Relaxed structures from a DFT study of these cases:
- an O vacancy with added NH near the interface of amorphous Al2O3 on bixbyite In2O3(001)
- an O vacancy near the interface of amorphous Al2O3 on bixbyite In2O3(001)

They can include metastable forms and reference structures, such as a clean host or a free molecule. Learned potentials proposed many of the starting structures, and made any amorphous part.

A periodic cell (Al44HIn48NO137, charge +1, net moment 1 μB), relaxed in r2SCAN:
231
Lattice="10.1571 0 0 0 10.1571 0 0 0 26.5713" pbc="T T T"
O 6.489 4.058 0.102
O 1.986 4.519 0.291
O 3.896 9.501 0.346
In 2.699 7.798 0.951
In 7.892 2.725 1.102
In 0.101 4.982 1.093
In 7.619 7.781 1.14
In 0.229 9.858 1.057
In 5.313 0.6 1.238
In 2.721 2.789 1.252
In 5.376 5.458 1.273
O 9.334 1.269 2.08
O 1.222 6.459 2.137
O 6.327 9.122 2.129
O 4.221 4.054 2.226
O 4.028 6.818 2.338
O 1.738 9.196 2.405
O 3.689 1.354 2.546
O 8.753 4.155 2.475
O 6.82 6.366 2.527
O 9.094 8.684 2.464
O 6.527 1.769 2.615
O 1.387 3.657 2.688
In 7.846 0.148 3.312
In 2.678 5.269 3.312
In 0.502 7.786 3.643
In 9.993 2.691 3.676
In 5.54 7.787 3.666
In 4.945 2.7 3.759
In 2.687 0.173 3.987
In 7.816 5.248 4.058
O 1.371 1.722 4.825
O 6.468 3.703 4.825
O 9.132 6.832 4.799
O 4.026 8.748 4.76
O 8.764 1.289 4.86
O 3.683 4.165 4.9
O 1.755 6.38 4.881
O 6.815 9.216 4.851
O 6.342 6.463 5.234
O 1.274 9.129 5.206
O 4.123 1.357 5.273
O 9.232 4.053 5.257
In 0.179 0.514 6.208
In 2.711 2.729 6.208
In 7.803 2.717 6.221
In 5.244 4.923 6.229
In 0.183 5.608 6.215
In 2.694 7.801 6.213
In 7.78 7.801 6.198
In 5.254 9.988 6.2
O 6.363 1.384 7.17
O 1.3 4.074 7.195
O 4.129 6.465 7.197
O 9.212 9.137 7.174
O 3.672 9.227 7.547
O 1.751 1.302 7.571
O 9.146 1.741 7.626
O 6.82 4.15 7.558
O 8.753 6.386 7.551
O 6.44 8.766 7.625
O 4.05 3.685 7.666
O 1.363 6.839 7.654
In 7.785 0.184 8.38
In 2.718 5.268 8.417
In 0.538 2.718 8.733
In 4.894 7.816 8.745
In 5.602 2.734 8.759
In 9.968 7.809 8.752
In 2.718 0.202 9.092
In 7.787 5.278 9.081
O 9.152 3.694 9.806
O 6.83 1.306 9.911
O 4.057 1.766 9.932
O 6.438 6.86 9.876
O 1.357 8.792 9.874
O 8.739 9.244 9.947
O 1.763 4.143 9.97
O 3.665 6.407 9.964
O 6.394 4.101 10.321
O 9.2 6.468 10.334
O 4.127 9.184 10.322
O 1.293 1.393 10.355
In 7.841 2.73 11.223
In 0.2 4.909 11.235
In 5.244 0.557 11.3
In 2.723 2.718 11.341
In 5.266 5.649 11.297
In 7.75 7.817 11.292
In 2.701 7.854 11.271
In 0.161 10.013 11.28
O 4.155 4.088 12.196
O 1.258 6.463 12.28
O 6.309 9.164 12.291
O 9.265 1.406 12.378
O 8.843 4.141 12.524
O 6.508 1.775 12.569
O 9.13 8.781 12.642
O 6.743 6.475 12.713
O 4.025 6.954 12.69
O 1.69 9.208 12.673
O 1.431 3.686 12.773
O 3.668 1.376 12.861
In 7.77 0.177 13.375
In 2.75 5.336 13.366
In 5.057 2.787 13.794
In 0.433 7.715 13.79
In 10.05 2.753 13.886
In 5.466 7.913 13.921
In 7.924 5.28 14.012
In 2.539 0.147 14.231
N 6.574 3.877 14.786
O 8.835 6.992 14.785
O 3.976 4.556 14.867
O 4.093 9.133 15.001
O 7.027 9.11 15.024
O 1.052 1.411 15.103
H 7.251 3.187 15.093
O 5.742 1.277 15.222
O 9.355 4.178 15.23
O 1.927 6.31 15.178
O 8.69 0.914 15.26
O 1.056 8.88 15.491
O 5.447 6.408 15.609
Al 8.052 8.03 15.952
Al 10.139 0.131 16.114
Al 4.641 0.212 16.134
Al 7.142 0.722 16.144
Al 5.758 4.715 16.19
Al 2.973 4.965 16.266
O 3.278 1.21 16.418
O 1.565 3.869 16.374
Al 10.151 4.771 16.647
Al 1.532 7.351 16.629
Al 1.825 2.096 16.786
O 9.064 9.053 16.99
O 10.137 6.499 17.148
O 4.448 4.05 17.199
O 7.263 4.825 17.283
O 7.009 7.477 17.252
O 5.94 9.999 17.311
O 0.586 1.014 17.564
O 7.35 1.867 17.558
O 2.728 6.172 17.554
O 1.357 8.405 18.124
Al 7.848 3.412 18.233
O 9.607 3.868 18.163
Al 7.472 6.2 18.377
Al 9.76 8.1 18.422
O 2.277 2.78 18.506
Al 5.864 8.259 18.496
Al 4.017 3.129 18.623
O 4.183 8.534 18.561
Al 6.485 0.806 18.8
Al 0.699 0.635 19.316
O 4.902 1.715 19.332
Al 0.839 3.54 19.286
Al 2.818 5.823 19.258
O 6.067 6.576 19.341
Al 2.669 8.706 19.285
O 8.778 6.897 19.429
O 6.792 9.349 19.549
O 6.853 3.861 19.635
O 9.665 9.477 19.663
O 2.369 0.217 19.843
O 3.987 4.521 19.753
O 1.395 5.03 19.991
O 7.647 1.376 20.114
O 0.187 2.144 20.156
O 2.457 7.24 20.306
Al 5.936 5.374 20.655
Al 8.171 9.806 20.701
Al 3.918 0.967 20.801
Al 6.523 2.565 20.942
Al 8.554 6.787 21.261
O 4.504 6.127 21.538
Al 9.258 2.226 21.605
O 3.151 2.475 21.57
Al 3.826 4.254 21.581
Al 1.635 6.203 21.647
O 5.54 1.216 21.729
O 7.361 5.626 21.702
O 5.531 3.889 21.774
O 7.83 8.351 21.809
O 3.773 9.47 21.786
O 9.161 0.5 22.046
O 10.046 6.183 22.026
O 7.782 2.942 22.121
Al 4.02 7.674 22.216
O 0.138 3.381 22.492
O 2.378 4.702 22.472
Al 1.814 2.845 22.777
O 1.504 0.965 22.935
O 2.391 7.375 22.853
Al 6.982 4.231 23.105
Al 2.954 10.138 23.206
Al 0.024 0.073 23.417
Al 9.983 4.958 23.401
Al 6.93 8.315 23.392
Al 5.74 1.194 23.478
O 5.207 7.798 23.572
O 0.12 8.57 23.963
O 6.923 10.048 23.99
O 4.122 0.923 24.125
O 6.179 2.743 24.158
O 8.463 4.682 24.177
O 6.157 5.414 24.154
O 7.959 7.39 24.454
O 1.678 3.202 24.557
O 0.894 5.875 24.552
Al 1.766 7.717 24.552
O 2.499 9.364 24.671
O 9.523 1.081 24.783
Al 4.854 6.386 24.876
O 4.106 4.593 25.193
Al 2.338 4.905 25.203
Al 7.505 5.802 25.276
Al 7.951 0.386 25.377
Al 9.457 7.793 25.407
O 3.146 6.816 25.466
Al 0.501 2.291 25.559
Al 5.273 3.298 25.558
Al 3.249 0.496 25.747
O 6.033 6.743 26.291
O 0.891 8.084 26.332
O 8.629 9.177 26.309
O 4.239 2.041 26.428
O 1.621 1.208 26.515
O 6.967 1.206 26.516
O 9.619 3.261 26.548
O 8.811 6.356 26.551

A periodic cell (Al44HIn48NO137, charge +1, net moment 1 μB), relaxed in r2SCAN:
231
Lattice="10.1571 0 0 0 10.1571 0 0 0 26.5713" pbc="T T T"
O 6.694 4.111 0.062
O 2.115 4.529 0.158
O 3.897 9.342 0.325
In 0.182 4.937 1.007
In 2.628 7.718 0.977
In 0.211 9.789 1.071
In 7.952 2.701 1.169
In 2.751 2.762 1.184
In 5.301 5.396 1.173
In 7.622 7.707 1.179
In 5.261 0.494 1.297
O 9.32 1.218 2.078
O 1.209 6.403 2.121
O 6.329 9.067 2.137
O 4.254 3.97 2.198
O 3.997 6.742 2.309
O 1.718 9.13 2.413
O 3.663 1.297 2.547
O 8.812 4.146 2.478
O 6.759 6.281 2.496
O 9.087 8.633 2.47
O 6.522 1.712 2.591
O 1.401 3.615 2.595
In 7.842 0.103 3.343
In 2.68 5.207 3.313
In 10.015 2.68 3.682
In 0.491 7.73 3.664
In 5.518 7.715 3.668
In 4.937 2.646 3.766
In 2.666 0.132 4.002
In 7.802 5.207 4.046
O 4.008 8.697 4.741
O 1.367 1.702 4.82
O 6.461 3.657 4.815
O 9.108 6.795 4.794
O 6.793 9.168 4.845
O 8.766 1.268 4.854
O 3.674 4.115 4.886
O 1.74 6.334 4.864
O 6.331 6.417 5.225
O 1.256 9.099 5.207
O 4.107 1.314 5.273
O 9.225 4.021 5.251
In 0.164 0.489 6.228
In 2.7 2.693 6.233
In 7.791 2.689 6.233
In 5.233 4.886 6.241
In 0.162 5.575 6.23
In 2.682 7.762 6.219
In 7.761 7.766 6.215
In 5.237 9.949 6.212
O 6.346 1.355 7.174
O 1.283 4.042 7.2
O 4.11 6.43 7.192
O 9.188 9.113 7.17
O 8.738 6.354 7.55
O 3.646 9.199 7.537
O 1.724 1.276 7.575
O 9.126 1.723 7.636
O 6.81 4.122 7.554
O 1.343 6.813 7.641
O 6.416 8.739 7.621
O 4.035 3.658 7.664
In 7.757 0.163 8.403
In 2.694 5.243 8.44
In 0.501 2.707 8.763
In 5.581 2.705 8.779
In 4.867 7.791 8.761
In 9.956 7.786 8.765
In 2.684 0.168 9.106
In 7.769 5.255 9.098
O 6.42 6.831 9.846
O 6.8 1.289 9.94
O 4.016 1.746 9.931
O 9.118 3.673 9.863
O 1.333 8.766 9.886
O 8.728 9.221 9.935
O 1.709 4.139 9.98
O 3.641 6.385 9.97
O 6.365 4.074 10.308
O 9.197 6.445 10.328
O 4.093 9.163 10.314
O 1.251 1.373 10.35
In 5.197 0.549 11.322
In 2.671 2.703 11.338
In 7.794 2.726 11.275
In 0.14 4.894 11.309
In 5.261 5.616 11.31
In 2.683 7.832 11.3
In 7.728 7.806 11.283
In 0.119 10.012 11.306
O 4.122 4.049 12.191
O 6.281 9.157 12.231
O 1.23 6.452 12.346
O 9.184 1.398 12.389
O 6.406 1.849 12.636
O 8.758 4.147 12.648
O 6.819 6.396 12.627
O 9.097 8.783 12.644
O 4.028 6.9 12.688
O 1.68 9.209 12.664
O 3.588 1.311 12.845
O 1.374 3.671 12.766
In 7.681 0.153 13.418
In 2.726 5.306 13.4
In 0.414 7.772 13.81
In 4.819 2.726 13.879
In 9.997 2.777 13.943
In 5.497 7.791 13.939
H 6.959 3.313 13.98
In 7.946 5.414 14.194
In 2.528 0.094 14.293
O 3.904 4.375 14.843
O 8.945 7.075 14.931
O 6.958 9.02 14.884
N 6.838 3.587 14.953
O 4.123 9.083 15.031
O 1.072 1.471 15.122
O 8.695 1.113 15.218
O 5.777 1.272 15.2
O 9.487 4.29 15.327
O 2.114 6.335 15.256
O 6.103 6.253 15.286
O 1.103 8.955 15.456
Al 7.259 1.964 15.811
Al 7.972 8.147 15.959
Al 4.747 0.195 16.093
Al 10.134 0.212 16.121
Al 5.973 4.747 16.127
O 3.342 1.238 16.324
Al 3.105 5.018 16.311
O 1.679 3.941 16.492
Al 1.72 7.397 16.664
Al 1.905 2.146 16.782
Al 0.127 4.837 16.771
O 9.118 9.1 16.95
O 4.652 4.111 17.146
O 7.431 4.885 17.325
O 0.196 6.558 17.276
O 7.031 7.666 17.363
O 5.625 9.994 17.547
O 0.6 1.134 17.564
O 7.33 2.094 17.569
O 3.044 6.287 17.601
O 1.436 8.603 18.003
Al 9.836 8.123 18.344
Al 8.003 3.538 18.389
O 9.784 3.996 18.369
Al 7.427 6.306 18.354
Al 5.859 8.439 18.497
O 2.419 2.813 18.555
Al 4.144 3.239 18.582
Al 6.528 0.874 18.722
O 4.178 8.238 18.99
O 5.928 6.509 19.237
Al 0.716 0.716 19.293
Al 3.79 6.427 19.297
Al 2.562 8.767 19.318
O 5.008 1.853 19.393
O 8.736 6.941 19.422
Al 1.076 3.588 19.476
O 6.82 9.432 19.59
O 9.729 9.51 19.644
O 6.913 3.956 19.704
O 4.185 4.591 19.707
O 2.413 0.293 19.793
O 7.699 1.461 20.049
O 2.168 7.253 20.124
O 0.254 2.184 20.224
Al 5.874 5.29 20.6
O 1.793 4.711 20.652
Al 8.218 9.868 20.662
Al 3.911 1.017 20.765
Al 6.477 2.576 20.897
O 4.36 6.346 21.205
Al 8.461 6.802 21.224
Al 1.508 6.307 21.445
O 3.07 2.424 21.543
Al 3.592 4.22 21.484
Al 9.274 2.293 21.638
O 5.534 1.206 21.721
O 5.41 3.927 21.777
O 7.18 5.748 21.752
O 7.874 8.401 21.796
O 3.708 9.484 21.769
O 9.95 6.143 21.955
O 9.123 0.555 22.056
O 7.757 3.019 22.074
Al 3.958 7.732 22.184
O 0.18 3.377 22.623
O 2.319 7.295 22.743
Al 1.877 2.791 22.922
O 1.459 0.914 22.978
Al 6.827 4.22 23.079
O 2.804 4.456 23.08
Al 2.91 10.123 23.199
Al 6.971 8.321 23.341
Al 10.122 0.043 23.412
Al 9.872 4.965 23.384
Al 5.703 1.156 23.454
O 5.221 7.82 23.482
O 0.058 8.528 23.95
O 6.895 10.024 24.001
O 4.099 0.86 24.137
O 6.17 2.698 24.129
O 8.312 4.697 24.132
O 5.91 5.331 24.253
O 0.846 5.8 24.498
O 7.865 7.319 24.459
Al 1.712 7.59 24.481
O 2.525 9.221 24.616
O 1.734 2.981 24.698
O 9.48 1.021 24.811
Al 2.464 4.764 24.944
Al 4.907 6.661 24.866
O 3.178 6.651 25.253
Al 7.896 0.382 25.395
Al 7.422 5.685 25.37
Al 9.389 7.748 25.394
Al 0.498 2.156 25.604
O 4.286 4.369 25.598
Al 3.233 0.356 25.747
Al 5.528 3.001 25.73
O 6.017 6.793 26.305
O 0.876 7.989 26.289
O 8.567 9.155 26.322
O 6.87 1.348 26.424
O 1.609 1.049 26.55
O 4.268 1.869 26.476
O 8.791 6.313 26.542
O 9.663 3.203 26.559

A periodic cell (Al44HIn48NO137, charge +1, net moment 1 μB), relaxed in r2SCAN:
231
Lattice="10.1571 0 0 0 10.1571 0 0 0 26.5713" pbc="T T T"
O 6.497 4.043 0.122
O 1.967 4.535 0.274
O 3.882 9.484 0.347
In 2.681 7.78 0.943
In 7.879 2.704 1.109
In 0.085 4.976 1.07
In 7.6 7.764 1.134
In 0.214 9.84 1.058
In 5.295 0.583 1.241
In 2.707 2.797 1.229
In 5.343 5.441 1.248
O 9.315 1.247 2.092
O 1.197 6.445 2.14
O 6.309 9.105 2.132
O 4.204 4.041 2.228
O 4.004 6.8 2.331
O 1.718 9.174 2.408
O 3.664 1.344 2.541
O 8.744 4.14 2.478
O 6.792 6.345 2.52
O 9.072 8.665 2.468
O 6.509 1.748 2.624
O 1.375 3.637 2.681
In 7.825 0.125 3.314
In 2.655 5.252 3.301
In 0.477 7.766 3.641
In 9.976 2.677 3.667
In 5.517 7.762 3.654
In 4.916 2.679 3.751
In 2.663 0.156 3.975
In 7.79 5.224 4.045
O 1.342 1.7 4.824
O 6.441 3.679 4.825
O 9.107 6.806 4.804
O 4.002 8.723 4.752
O 8.742 1.267 4.871
O 3.653 4.143 4.9
O 1.729 6.354 4.881
O 6.792 9.189 4.851
O 6.317 6.436 5.23
O 1.25 9.109 5.205
O 4.093 1.334 5.272
O 9.203 4.028 5.259
In 0.151 0.492 6.205
In 2.678 2.705 6.197
In 7.774 2.691 6.215
In 5.221 4.896 6.219
In 0.157 5.582 6.208
In 2.669 7.777 6.2
In 7.751 7.767 6.192
In 5.222 9.957 6.186
O 6.334 1.35 7.163
O 1.262 4.044 7.201
O 4.104 6.437 7.189
O 9.185 9.111 7.164
O 3.641 9.197 7.542
O 1.713 1.273 7.571
O 6.796 4.111 7.562
O 8.729 6.354 7.568
O 1.338 6.813 7.649
O 6.406 8.727 7.615
O 9.102 1.729 7.661
O 4.018 3.657 7.652
In 7.748 0.133 8.36
In 2.7 5.246 8.399
In 0.509 2.688 8.737
In 5.543 2.684 8.74
In 4.861 7.784 8.741
In 9.947 7.784 8.744
In 2.673 0.156 9.087
In 7.748 5.24 9.088
O 6.746 1.211 9.895
O 4 1.727 9.928
O 9.15 3.67 9.931
O 1.753 4.113 9.948
O 6.408 6.811 9.852
O 1.324 8.747 9.891
O 8.715 9.201 9.929
O 3.631 6.373 9.965
O 6.367 4.027 10.299
O 9.179 6.418 10.35
O 4.083 9.144 10.311
O 1.241 1.359 10.351
In 7.783 2.576 11.135
In 0.233 4.926 11.192
In 5.161 0.516 11.325
In 2.654 2.669 11.341
In 5.246 5.591 11.281
In 2.692 7.824 11.297
In 7.711 7.804 11.275
In 0.125 9.977 11.298
O 4.086 4.044 12.162
O 6.265 9.129 12.245
O 1.223 6.443 12.338
O 9.178 1.36 12.361
O 6.414 1.793 12.596
O 6.801 6.386 12.626
O 9.094 8.759 12.641
O 1.209 3.69 12.698
O 4.026 6.872 12.69
O 1.693 9.196 12.671
O 3.6 1.33 12.848
O 8.386 3.906 12.809
H 7.673 3.453 13.325
In 7.675 0.123 13.423
In 2.709 5.286 13.388
In 4.922 2.756 13.831
In 0.419 7.77 13.818
In 5.481 7.785 13.947
In 9.984 2.69 13.965
In 2.564 0.083 14.299
In 7.813 5.484 14.254
O 3.755 4.215 14.804
O 8.918 7.084 14.916
O 6.958 9.004 14.91
O 4.158 9.079 15.012
O 1.08 1.431 15.098
N 6.783 3.558 15.053
O 8.715 1.101 15.206
O 5.802 1.276 15.216
O 2.12 6.313 15.238
O 9.32 4.237 15.303
O 6.029 6.189 15.312
O 1.112 8.928 15.461
Al 7.29 1.952 15.834
Al 7.995 8.165 16.005
Al 0.01 0.178 16.129
Al 4.77 0.164 16.122
O 3.343 1.189 16.284
Al 6.024 4.751 16.305
Al 3.037 4.932 16.29
O 1.56 3.887 16.401
Al 0.029 4.798 16.746
Al 1.673 7.313 16.69
Al 1.92 2.117 16.756
O 9.146 9.106 16.974
O 4.607 4.1 17.12
O 0.104 6.525 17.208
O 7.478 4.89 17.411
O 7.074 7.621 17.381
O 0.641 1.099 17.552
O 7.336 2.036 17.59
O 2.839 6.127 17.636
O 5.592 9.904 17.593
O 1.467 8.518 18.037
O 9.76 3.945 18.323
Al 8.001 3.47 18.439
Al 7.606 6.337 18.426
Al 9.875 8.154 18.404
O 2.444 2.814 18.465
Al 4.17 3.21 18.577
Al 5.852 8.297 18.602
Al 6.515 0.813 18.75
O 4.137 8.001 18.978
Al 0.759 0.722 19.297
O 5.007 1.816 19.38
Al 1.091 3.609 19.374
Al 3.342 6.225 19.408
O 6.21 6.599 19.406
Al 2.604 8.733 19.373
O 8.913 6.965 19.473
O 6.816 9.406 19.625
O 9.748 9.551 19.638
O 6.921 3.913 19.727
O 4.285 4.578 19.665
O 2.462 0.29 19.77
O 7.716 1.45 20.062
O 0.301 2.212 20.182
O 1.878 4.904 20.258
O 2.1 7.341 20.309
Al 5.944 5.329 20.61
Al 8.237 9.844 20.688
Al 3.939 1.028 20.786
Al 6.498 2.579 20.936
O 4.293 6.278 21.222
Al 8.576 6.795 21.281
Al 3.703 4.258 21.439
O 3.107 2.497 21.513
Al 9.276 2.28 21.589
O 5.542 1.237 21.742
O 7.314 5.688 21.742
Al 1.665 6.183 21.656
O 5.456 3.958 21.799
O 7.906 8.382 21.816
O 3.744 9.508 21.773
O 9.178 0.551 22.035
O 10.058 6.126 22.02
O 7.771 2.967 22.115
Al 3.999 7.734 22.205
O 0.163 3.402 22.521
O 2.506 4.693 22.704
Al 1.843 2.87 22.828
O 1.503 0.987 22.945
O 2.407 7.369 22.871
Al 6.946 4.25 23.097
Al 2.942 0.006 23.207
Al 0.019 0.087 23.411
Al 9.963 4.964 23.42
Al 6.951 8.305 23.358
Al 5.741 1.197 23.488
O 5.226 7.755 23.5
O 0.117 8.58 23.957
O 6.912 10.034 23.986
O 4.118 0.931 24.127
O 6.173 2.744 24.168
O 8.437 4.679 24.182
O 6.128 5.406 24.174
O 7.956 7.381 24.446
Al 1.762 7.72 24.547
O 1.679 3.161 24.61
O 0.862 5.887 24.574
O 2.497 9.369 24.664
O 9.507 1.067 24.79
Al 4.84 6.38 24.895
Al 2.34 4.886 25.158
O 4.122 4.605 25.324
Al 7.493 5.8 25.274
Al 7.939 0.365 25.378
Al 9.457 7.779 25.397
O 3.143 6.829 25.452
Al 0.483 2.264 25.577
Al 5.281 3.286 25.579
Al 3.239 0.487 25.753
O 6.029 6.753 26.295
O 0.884 8.085 26.33
O 8.619 9.158 26.311
O 4.234 2.022 26.435
O 1.605 1.184 26.535
O 6.953 1.185 26.52
O 9.602 3.237 26.56
O 8.799 6.348 26.55

A periodic cell (Al44HIn48NO137, charge +2), relaxed in r2SCAN:
231
Lattice="10.1571 0 0 0 10.1571 0 0 0 26.5713" pbc="T T T"
O 6.653 4.108 0.051
O 2.078 4.536 0.17
O 3.901 9.387 0.316
In 2.648 7.733 0.941
In 0.146 4.953 1.026
In 7.924 2.697 1.14
In 0.211 9.791 1.067
In 2.744 2.76 1.19
In 5.301 5.407 1.184
In 7.614 7.718 1.169
In 5.288 0.521 1.26
O 9.322 1.224 2.076
O 1.207 6.409 2.115
O 6.323 9.075 2.136
O 4.238 3.984 2.201
O 3.993 6.757 2.303
O 1.724 9.128 2.403
O 3.674 1.301 2.532
O 8.792 4.138 2.467
O 6.763 6.289 2.497
O 9.084 8.636 2.473
O 6.524 1.724 2.603
O 1.392 3.62 2.596
In 7.837 0.106 3.328
In 2.677 5.216 3.298
In 10.006 2.669 3.661
In 0.492 7.734 3.65
In 5.518 7.722 3.652
In 4.936 2.647 3.752
In 2.673 0.128 3.975
In 7.799 5.203 4.034
O 4.012 8.695 4.74
O 1.364 1.696 4.803
O 6.458 3.656 4.815
O 9.115 6.784 4.795
O 6.8 9.165 4.844
O 8.765 1.257 4.857
O 3.67 4.118 4.88
O 1.741 6.332 4.862
O 9.224 4.012 5.243
O 6.332 6.414 5.218
O 1.262 9.095 5.199
O 4.106 1.31 5.263
In 0.167 0.483 6.204
In 2.697 2.688 6.2
In 7.794 2.679 6.215
In 5.238 4.879 6.217
In 0.166 5.565 6.212
In 2.683 7.76 6.202
In 7.764 7.751 6.192
In 5.237 9.939 6.188
O 6.35 1.339 7.154
O 1.282 4.033 7.195
O 4.121 6.425 7.183
O 9.197 9.101 7.157
O 3.654 9.186 7.535
O 1.729 1.263 7.561
O 4.036 3.646 7.641
O 6.815 4.104 7.556
O 8.744 6.344 7.563
O 1.349 6.802 7.639
O 6.42 8.714 7.61
O 9.122 1.719 7.653
In 7.763 0.123 8.359
In 2.718 5.239 8.4
In 0.525 2.683 8.737
In 5.563 2.681 8.74
In 4.875 7.778 8.744
In 9.961 7.778 8.744
In 2.691 0.156 9.085
In 7.759 5.24 9.09
O 6.767 1.214 9.886
O 4.016 1.734 9.929
O 9.168 3.671 9.923
O 1.765 4.114 9.947
O 6.424 6.814 9.861
O 1.338 8.747 9.884
O 8.729 9.197 9.93
O 3.647 6.375 9.965
O 1.262 1.36 10.346
O 6.381 4.031 10.301
O 9.192 6.418 10.347
O 4.098 9.15 10.308
In 7.808 2.581 11.129
In 0.245 4.93 11.193
In 5.179 0.524 11.321
In 2.671 2.679 11.342
In 5.265 5.601 11.291
In 2.703 7.831 11.293
In 7.729 7.8 11.289
In 0.138 9.978 11.293
O 4.093 4.066 12.17
O 6.277 9.136 12.244
O 1.231 6.455 12.336
O 9.205 1.368 12.357
O 6.437 1.801 12.574
O 1.231 3.703 12.705
O 6.815 6.389 12.653
O 4.033 6.892 12.695
O 9.108 8.763 12.651
O 1.705 9.209 12.669
O 8.434 3.921 12.815
O 3.622 1.369 12.865
H 7.695 3.483 13.308
In 7.692 0.146 13.41
In 2.711 5.308 13.394
In 4.962 2.816 13.817
In 0.432 7.774 13.827
In 5.479 7.811 13.943
In 10.001 2.71 13.969
In 2.555 0.121 14.283
In 7.821 5.473 14.295
O 3.787 4.296 14.827
O 8.925 7.087 14.945
O 6.964 9.026 14.893
N 6.736 3.597 14.994
O 4.152 9.135 15.022
O 1.105 1.475 15.13
O 8.728 1.141 15.197
O 5.839 1.282 15.18
O 2.078 6.353 15.239
O 6.03 6.234 15.344
O 9.368 4.248 15.351
O 1.108 8.97 15.457
Al 7.305 2.023 15.804
Al 7.989 8.189 15.993
Al 0.008 0.216 16.137
Al 4.761 0.242 16.105
Al 5.979 4.741 16.267
Al 3.059 5.003 16.304
O 3.366 1.276 16.352
O 1.596 3.952 16.471
Al 1.695 7.385 16.684
Al 1.913 2.166 16.8
Al 0.051 4.837 16.802
O 9.127 9.136 16.967
O 4.591 4.13 17.163
O 0.149 6.565 17.267
O 7.459 4.904 17.381
O 7.048 7.67 17.373
O 5.637 9.996 17.544
O 0.612 1.147 17.571
O 7.345 2.099 17.569
O 2.99 6.273 17.599
O 1.423 8.602 18.009
Al 8 3.519 18.445
O 9.767 4.005 18.401
Al 7.463 6.336 18.399
Al 9.832 8.155 18.378
O 2.397 2.857 18.545
Al 5.854 8.435 18.511
Al 4.126 3.248 18.61
Al 6.525 0.881 18.726
O 4.161 8.226 18.96
Al 0.713 0.738 19.31
Al 3.737 6.431 19.312
O 5.953 6.535 19.254
Al 2.56 8.785 19.322
O 4.994 1.855 19.393
Al 1.067 3.613 19.504
O 8.763 6.977 19.453
O 6.812 9.443 19.598
O 6.885 3.961 19.717
O 4.178 4.613 19.715
O 9.722 9.539 19.656
O 2.414 0.312 19.79
O 7.689 1.483 20.043
O 2.152 7.273 20.128
O 0.25 2.202 20.236
Al 5.867 5.314 20.611
O 1.795 4.74 20.66
Al 8.203 9.885 20.682
Al 3.917 1.028 20.781
Al 6.47 2.588 20.915
O 4.351 6.37 21.205
Al 8.467 6.83 21.258
O 3.069 2.447 21.538
Al 3.596 4.24 21.501
Al 1.51 6.332 21.467
O 5.535 1.222 21.736
Al 9.283 2.304 21.664
O 7.197 5.749 21.746
O 5.409 3.947 21.787
O 7.85 8.418 21.815
O 3.71 9.495 21.771
O 9.956 6.165 21.973
O 9.117 0.568 22.065
O 7.758 3.02 22.083
Al 3.967 7.745 22.214
O 0.188 3.399 22.623
O 2.324 7.315 22.759
Al 1.88 2.805 22.928
O 1.453 0.935 22.957
Al 6.849 4.231 23.08
O 2.801 4.478 23.09
Al 2.904 10.145 23.196
Al 10.126 0.051 23.416
Al 9.883 4.981 23.394
Al 6.944 8.321 23.369
Al 5.704 1.175 23.478
O 5.203 7.8 23.52
O 0.06 8.535 23.945
O 6.886 10.031 24.011
O 4.087 0.89 24.128
O 6.146 2.729 24.146
O 8.332 4.695 24.14
O 5.968 5.365 24.212
O 0.847 5.819 24.51
O 7.882 7.324 24.455
Al 1.708 7.633 24.494
O 2.496 9.273 24.621
O 1.728 2.996 24.702
O 9.486 1.022 24.818
Al 4.867 6.577 24.899
Al 2.437 4.785 24.958
O 3.141 6.734 25.307
Al 7.909 0.357 25.403
Al 7.432 5.706 25.359
Al 9.4 7.744 25.395
Al 0.493 2.169 25.61
O 4.227 4.522 25.605
Al 3.231 0.396 25.743
Al 5.402 3.156 25.672
O 6.022 6.785 26.302
O 0.87 8.012 26.294
O 8.583 9.134 26.321
O 6.918 1.264 26.483
O 4.268 1.929 26.451
O 8.791 6.312 26.546
O 1.61 1.078 26.563
O 9.656 3.223 26.557
